Relaxed crystal structures

Mg2SiO4 (Pnma), relaxed in r2SCANh:
{"group": "Pnma", "cell": {"a": 10.157, "b": 5.959, "c": 4.74}, "sites": [["Mg", "4a", 0, 0, 0], ["Mg", "4c", 0.2232, 0.25, 0.4912], ["Si", "4c", 0.4062, 0.25, 0.926], ["O", "4c", 0.0535, 0.25, 0.7219], ["O", "4c", 0.4085, 0.25, 0.2659], ["O", "8d", 0.163, 0.5327, 0.2765]]}

Na6ScNb3Si6O24 (P1), relaxed in r2SCAN:
{"group": "P1", "cell": {"a": 8.957, "b": 8.989, "c": 8.983, "alpha": 119.54, "beta": 90.54, "gamma": 119.87}, "sites": [["Na", "1a", 0, 0, 0], ["Na", "1a", 0.1284, 0.5396, 0.3009], ["Na", "1a", 0.2453, 0.038, 0.5525], ["Na", "1a", 0.3736, 0.678, 1.0211], ["Na", "1a", 0.6163, 0.5263, 0.7887], ["Na", "1a", 0.8764, 0.4205, 0.554], ["Sc", "1a", 0.2674, 0.8249, 0.7232], ["Nb", "1a", 0.4799, 0.2514, 0.3521], ["Nb", "1a", 0.7603, 0.8219, 0.2257], ["Nb", "1a", 0.9733, 0.2459, 0.8552], ["Si", "1a", 0.0759, 0.7412, 0.0337], ["Si", "1a", 0.1638, 0.3267, 0.5447], ["Si", "1a", 0.37, 0.3235, 0.0258], ["Si", "1a", 0.5736, 0.0249, 0.5247], ["Si", "1a", 0.665, 0.0459, 0.0481], ["Si", "1a", 0.8614, 0.7425, 0.5433], ["O", "1a", 0.0697, 0.5502, 0.0192], ["O", "1a", 0.0781, 0.7386, 0.8544], ["O", "1a", 0.1466, 0.333, 0.7298], ["O", "1a", 0.1614, 0.5019, 0.5443], ["O", "1a", 0.1908, 0.3317, 0.0372], ["O", "1a", 0.263, 0.9582, 0.2069], ["O", "1a", 0.3262, 0.1197, 0.8429], ["O", "1a", 0.3422, 0.3238, 0.518], ["O", "1a", 0.3951, 0.8688, 0.5407], ["O", "1a", 0.4215, 0.3175, 0.1999], ["O", "1a", 0.4695, 0.8885, 0.8947], ["O", "1a", 0.5302, 0.5332, 0.0426], ["O", "1a", 0.5579, 0.2027, 0.5332], ["O", "1a", 0.6003, 0.8993, 0.3332], ["O", "1a", 0.6492, 0.1936, 0.2412], ["O", "1a", 0.6949, 0.5472, 0.5407], ["O", "1a", 0.7164, 0.8976, 0.0565], ["O", "1a", 0.7702, 0.162, 0.6859], ["O", "1a", 0.7898, 0.7402, 0.3742], ["O", "1a", 0.8389, 0.2015, 0.0175], ["O", "1a", 0.8953, 0.7326, 0.0715], ["O", "1a", 0.9141, 0.9623, 0.7274], ["O", "1a", 0.9835, 0.0984, 0.3789], ["O", "1a", 1.0307, 0.7261, 0.5269]]}

Ca5Al2Si3O14 (C2/c), relaxed in r2SCAN:
{"group": "C2/c", "cell": {"a": 9.044, "b": 5.173, "c": 21.584, "beta": 97.98}, "sites": [["Ca", "4e", 0, 0.1865, 0.25], ["Ca", "8f", 0.096, 0.2501, 0.5403], ["Ca", "8f", 0.2057, 0.2555, 0.861], ["Al", "8f", 0.0518, 0.245, 0.4018], ["Si", "4c", 0.25, 0.25, 0], ["Si", "8f", 0.1428, 0.2622, 0.684], ["O", "8f", 0.0371, 0.0357, 0.6477], ["O", "8f", 0.0626, 0.4652, 0.1605], ["O", "8f", 0.1035, 0.2243, 0.0487], ["O", "8f", 0.135, 0.4726, 0.9485], ["O", "8f", 0.1632, 0.2053, 0.7569], ["O", "8f", 0.1721, 0.0145, 0.4536], ["O", "8f", 0.2, 0.2547, 0.3453]]}

Ca5Al2Si3O14 (P1), relaxed in r2SCAN:
{"group": "P1", "cell": {"a": 8.036, "b": 7.81, "c": 5.187, "alpha": 92.47, "beta": 84.62, "gamma": 91.18}, "sites": [["Ca", "1a", 0, 0, 0], ["Ca", "1a", 0.318, 0.2204, 0.4588], ["Ca", "1a", 0.6675, 0.8815, 0.491], ["Ca", "1a", 0.198, 0.6855, 0.504], ["Ca", "1a", 0.8893, 0.325, 0.5378], ["Al", "1a", 0.4997, 0.5273, -0.0465], ["Al", "1a", 0.1451, 0.3985, 0.943], ["Si", "1a", 0.8515, 0.6775, 0.8666], ["Si", "1a", 0.3811, 0.8826, 0.0587], ["Si", "1a", 0.6432, 0.1799, 0.0495], ["O", "1a", -0.003, 0.5337, 0.8289], ["O", "1a", 0.5163, 0.0254, 0.1726], ["O", "1a", 0.1421, 0.4051, 0.2774], ["O", "1a", 0.8225, 0.7617, 0.1508], ["O", "1a", 0.3837, 0.8737, 0.749], ["O", "1a", 0.6788, 0.1516, 0.7424], ["O", "1a", 0.1013, 0.2114, 0.7639], ["O", "1a", 0.9239, 0.8223, 0.6677], ["O", "1a", 0.2104, 0.9353, 0.2297], ["O", "1a", 0.8049, 0.1658, 0.2065], ["O", "1a", 0.3345, 0.4702, 0.7686], ["O", "1a", 0.6834, 0.5863, 0.7579], ["O", "1a", 0.4361, 0.7002, 0.1722], ["O", "1a", 0.5383, 0.3523, 0.1425]]}

CaAl2Si6O16 (P1), relaxed in r2SCAN:
{"group": "P1", "cell": {"a": 4.846, "b": 8.372, "c": 8.674, "alpha": 89.61, "beta": 89.75, "gamma": 89.21}, "sites": [["Ca", "1a", 0.0194, 0.0132, -0.0132], ["Al", "1a", 0.0005, 0.8516, 0.6662], ["Al", "1a", 0.7959, 0.717, 0.1661], ["Si", "1a", 0.0412, 0.2319, 0.6693], ["Si", "1a", 0.2878, 0.2118, 0.3312], ["Si", "1a", 0.3, 0.8496, 0.3336], ["Si", "1a", 0.5184, 0.7317, 0.8471], ["Si", "1a", 0.5586, 0.3628, 0.8394], ["Si", "1a", 0.7839, 0.3459, 0.1596], ["O", "1a", 0.0371, 0.2193, 0.2026], ["O", "1a", 0.0796, 0.8428, 0.1909], ["O", "1a", 0.1589, 0.2596, 0.4969], ["O", "1a", 0.1447, 0.8226, 0.4918], ["O", "1a", 0.2215, 0.8202, 0.8274], ["O", "1a", 0.2882, 0.2595, 0.7954], ["O", "1a", 0.4164, 0.0351, 0.3245], ["O", "1a", 0.4682, 0.5408, 0.884], ["O", "1a", 0.5308, 0.332, 0.2812], ["O", "1a", 0.5522, 0.7304, 0.3078], ["O", "1a", 0.6702, 0.8125, -0.0049], ["O", "1a", 0.6871, 0.2685, 0.9924], ["O", "1a", 0.703, 0.748, 0.6965], ["O", "1a", 0.7903, 0.3575, 0.7044], ["O", "1a", 0.8968, 0.5199, 0.1403], ["O", "1a", 0.9309, 0.0567, 0.7088]]}

CaAl2Si6O16 (P1), relaxed in r2SCAN:
{"group": "P1", "cell": {"a": 7.408, "b": 7.745, "c": 7.207, "alpha": 107.3, "beta": 100.94, "gamma": 115.41}, "sites": [["Ca", "1a", 0.2738, 0.2476, 0.1452], ["Al", "1a", 0.838, 0.1771, 0.2015], ["Al", "1a", 0.1547, 0.8196, 0.7854], ["Si", "1a", 0.1837, 0.8241, 0.2334], ["Si", "1a", 0.8226, 0.1729, 0.7626], ["Si", "1a", 0.5846, 0.8051, 0.3191], ["Si", "1a", 0.4183, 0.2013, 0.6878], ["Si", "1a", 0.7973, 0.5591, 0.3446], ["Si", "1a", 0.2102, 0.4464, 0.6402], ["O", "1a", 0.9095, 0.1617, 0.9793], ["O", "1a", 0.1515, 0.8848, 0.0399], ["O", "1a", 0.5864, 0.5837, 0.2706], ["O", "1a", 0.4083, 0.4115, 0.718], ["O", "1a", 0.7084, 0.9347, 0.2058], ["O", "1a", 0.287, 0.0835, 0.811], ["O", "1a", 0.959, 0.6644, 0.2355], ["O", "1a", 0.0283, 0.3289, 0.7278], ["O", "1a", 0.6945, 0.3065, 0.2452], ["O", "1a", 0.2938, 0.6925, 0.7317], ["O", "1a", 0.3279, 0.7151, 0.2316], ["O", "1a", 0.6664, 0.2682, 0.7753], ["O", "1a", 0.1074, 0.3281, 0.3852], ["O", "1a", 0.9044, 0.6736, 0.5914], ["O", "1a", 0.3107, 0.0519, 0.4364], ["O", "1a", 0.6878, 0.9407, 0.5697]]}
